Relaxed structures: I4/mmm TiAl3(112) on Fm-3m CoSi2(110)

3 cells of TiAl3(112) on 4 of CoSi2(110), with [1-10] along [001]; the film is strained by −1.0% and −1.6% in the plane and +0.4% along its normal. The learned potential PET-MAD placed the film on the substrate, for up to three pairs of terminations. DFT then relaxed up to 6 Å on each side of the interface, with the rest of the substrate held and the rest of the film rigid, and the same atoms of each slab alone.

The interface (54 Al, 28 Co, 56 Si and 18 Ti atoms), relaxed in r2SCAN+rVV10:
156
Lattice="0 5.3079 0 -15.0131 0 0 0 0 38.4" pbc="T T F"
Co -11.264 0.003 6.799
Co -7.511 0.003 6.799
Co -3.758 0.003 6.799
Co -0.004 0.003 6.799
Si -13.139 1.279 6.868
Si -9.386 1.279 6.868
Si -5.633 1.279 6.868
Si -1.879 1.279 6.868
Si -13.14 4.032 6.863
Si -9.386 4.032 6.863
Si -5.633 4.032 6.863
Si -1.88 4.032 6.863
Si -11.26 1.322 8.642
Si -7.506 1.322 8.642
Si -3.753 1.322 8.642
Si 0 1.322 8.642
Si -11.26 3.993 8.642
Si -7.507 3.993 8.642
Si -3.753 3.993 8.642
Si 0 3.993 8.642
Co -13.137 2.656 8.668
Co -9.384 2.656 8.668
Co -5.631 2.656 8.668
Co -1.877 2.656 8.668
Co -11.262 0.001 10.509
Co -7.508 0.001 10.509
Co -3.755 0.001 10.509
Co -0.002 0.001 10.509
Si -13.137 1.327 10.542
Si -9.384 1.327 10.542
Si -5.63 1.327 10.542
Si -1.877 1.327 10.542
Si -13.137 3.986 10.544
Si -9.383 3.986 10.544
Si -5.63 3.986 10.544
Si -1.877 3.986 10.544
Si -11.26 1.327 12.393
Si -7.506 1.327 12.393
Si -3.753 1.327 12.393
Si 0 1.327 12.393
Co -13.136 2.654 12.393
Co -9.383 2.654 12.393
Co -5.63 2.654 12.393
Co -1.877 2.654 12.393
Si -11.26 3.981 12.393
Si -7.506 3.981 12.393
Si -3.753 3.981 12.393
Si 0 3.981 12.393
Co -0.009 0.018 14.22
Si -13.113 1.327 14.24
Si -13.128 4.012 14.221
Si -1.892 3.996 14.245
Si -9.367 1.321 14.277
Si -5.642 1.326 14.287
Si -1.907 1.338 14.261
Si -9.373 3.946 14.3
Si -5.635 3.939 14.311
Co -11.234 5.299 14.283
Co -7.502 5.282 14.312
Co -3.777 5.298 14.292
Si -15.008 1.408 15.989
Si -11.266 1.292 16.149
Co -13.131 2.704 16.078
Co -1.877 2.695 16.142
Si -0.002 4.042 16.056
Si -7.508 1.243 16.209
Si -3.743 1.284 16.171
Co -9.384 2.598 16.208
Co -5.63 2.595 16.243
Si -11.245 3.996 16.162
Si -7.508 3.952 16.197
Si -3.762 3.996 16.18
Si -13.124 1.377 17.839
Co -15.007 0.206 17.912
Si -1.892 1.358 17.901
Si -13.276 4.056 17.86
Si -1.732 4.072 17.904
Si -9.374 1.244 18.014
Si -5.636 1.235 18.032
Si -9.405 3.874 18.028
Si -5.606 3.889 18.041
Co -11.348 5.264 18.137
Co -7.505 5.205 18.202
Co -3.676 5.254 18.178
Al -14.979 2.228 19.811
Ti -14.994 4.878 20.116
Al -12.432 1.029 20.234
Al -7.563 1.175 20.216
Al -10.054 2.473 20.201
Al -12.449 3.715 20.185
Al -7.558 3.824 20.195
Al -2.623 3.763 20.225
Ti -9.923 5.125 20.206
Ti -5.108 5.14 20.229
Al -2.665 1.084 20.256
Al -5.143 2.489 20.259
Al -1.085 1.075 22.423
Ti -13.615 2.396 22.358
Ti -3.603 2.434 22.431
Ti -8.581 2.457 22.431
Al -11.073 1.118 22.492
Al -6.105 1.118 22.511
Al -1.097 3.719 22.464
Al -11.079 3.769 22.486
Al -6.106 3.782 22.507
Al -13.617 5.046 22.45
Al -8.594 5.109 22.503
Al -3.616 5.087 22.514
Al -14.674 1.1 24.754
Al -9.67 1.1 24.754
Al -4.665 1.1 24.754
Al -12.176 2.429 24.751
Al -7.172 2.429 24.751
Al -2.167 2.429 24.751
Al -14.674 3.76 24.755
Al -9.67 3.76 24.755
Al -4.666 3.76 24.755
Ti -12.173 5.083 24.753
Ti -7.169 5.083 24.753
Ti -2.164 5.083 24.753
Al -13.248 1.106 27.045
Al -8.244 1.106 27.045
Al -3.24 1.106 27.045
Ti -10.747 2.429 27.043
Ti -5.743 2.429 27.043
Ti -0.739 2.429 27.043
Al -13.248 3.754 27.043
Al -8.244 3.754 27.043
Al -3.239 3.754 27.043
Al -10.75 5.083 27.041
Al -5.746 5.083 27.041
Al -0.741 5.083 27.041
Al -11.816 1.101 29.333
Al -6.812 1.101 29.333
Al -1.808 1.101 29.333
Al -14.345 2.431 29.297
Al -9.341 2.431 29.297
Al -4.336 2.431 29.297
Al -11.817 3.76 29.334
Al -6.813 3.76 29.334
Al -1.808 3.76 29.334
Ti -14.309 5.084 29.353
Ti -9.305 5.084 29.353
Ti -4.3 5.084 29.353
Al -10.344 1.133 31.62
Al -5.34 1.133 31.62
Al -0.336 1.133 31.62
Ti -12.91 2.429 31.555
Ti -7.905 2.429 31.555
Ti -2.901 2.429 31.555
Al -10.346 3.726 31.619
Al -5.341 3.726 31.619
Al -0.337 3.726 31.619
Al -12.747 5.083 31.676
Al -7.743 5.083 31.676
Al -2.739 5.083 31.676

The strained slab of I4/mmm TiAl3(112) alone (54 Al and 18 Ti atoms), relaxed in r2SCAN+rVV10:
72
Lattice="0 5.3079 0 -15.0131 0 0 0 0 25.6" pbc="T T F"
Al -10.145 2.402 6.963
Al -5.141 2.401 6.964
Al -0.136 2.402 6.964
Al -12.539 1.039 7.069
Al -7.534 1.039 7.069
Al -2.529 1.039 7.069
Al -12.539 3.764 7.069
Al -7.535 3.764 7.069
Al -2.53 3.764 7.069
Ti -15 5.056 7.148
Ti -9.996 5.056 7.147
Ti -4.991 5.055 7.148
Ti -13.605 2.401 9.32
Ti -8.601 2.401 9.32
Ti -3.596 2.401 9.319
Al -11.094 1.071 9.352
Al -6.089 1.071 9.352
Al -1.085 1.071 9.352
Al -11.093 3.73 9.352
Al -6.089 3.73 9.352
Al -1.084 3.73 9.352
Al -13.576 5.055 9.386
Al -8.572 5.055 9.386
Al -3.568 5.055 9.386
Al -12.172 2.4 11.649
Al -7.168 2.4 11.649
Al -2.164 2.4 11.649
Al -14.67 1.071 11.652
Al -9.666 1.071 11.652
Al -4.662 1.071 11.652
Al -14.671 3.73 11.653
Al -9.666 3.73 11.653
Al -4.662 3.73 11.653
Ti -12.17 5.054 11.651
Ti -7.165 5.054 11.651
Ti -2.161 5.054 11.651
Al -13.245 1.076 13.942
Al -8.241 1.076 13.942
Al -3.236 1.076 13.942
Ti -10.744 2.4 13.94
Ti -5.739 2.4 13.94
Ti -0.735 2.4 13.94
Al -13.245 3.725 13.941
Al -8.24 3.725 13.941
Al -3.236 3.725 13.941
Al -10.746 5.054 13.938
Al -5.742 5.054 13.938
Al -0.738 5.054 13.938
Al -11.813 1.072 16.231
Al -6.808 1.072 16.231
Al -1.804 1.072 16.231
Al -14.341 2.401 16.195
Al -9.337 2.401 16.195
Al -4.333 2.401 16.195
Al -11.813 3.731 16.232
Al -6.809 3.731 16.232
Al -1.805 3.731 16.232
Ti -14.305 5.055 16.25
Ti -9.301 5.055 16.25
Ti -4.297 5.055 16.25
Al -10.341 1.103 18.518
Al -5.336 1.103 18.518
Al -0.332 1.103 18.518
Ti -12.906 2.4 18.453
Ti -7.902 2.4 18.453
Ti -2.897 2.4 18.453
Al -10.342 3.697 18.517
Al -5.338 3.697 18.517
Al -0.333 3.697 18.517
Al -12.744 5.054 18.574
Al -7.739 5.054 18.574
Al -2.735 5.054 18.574
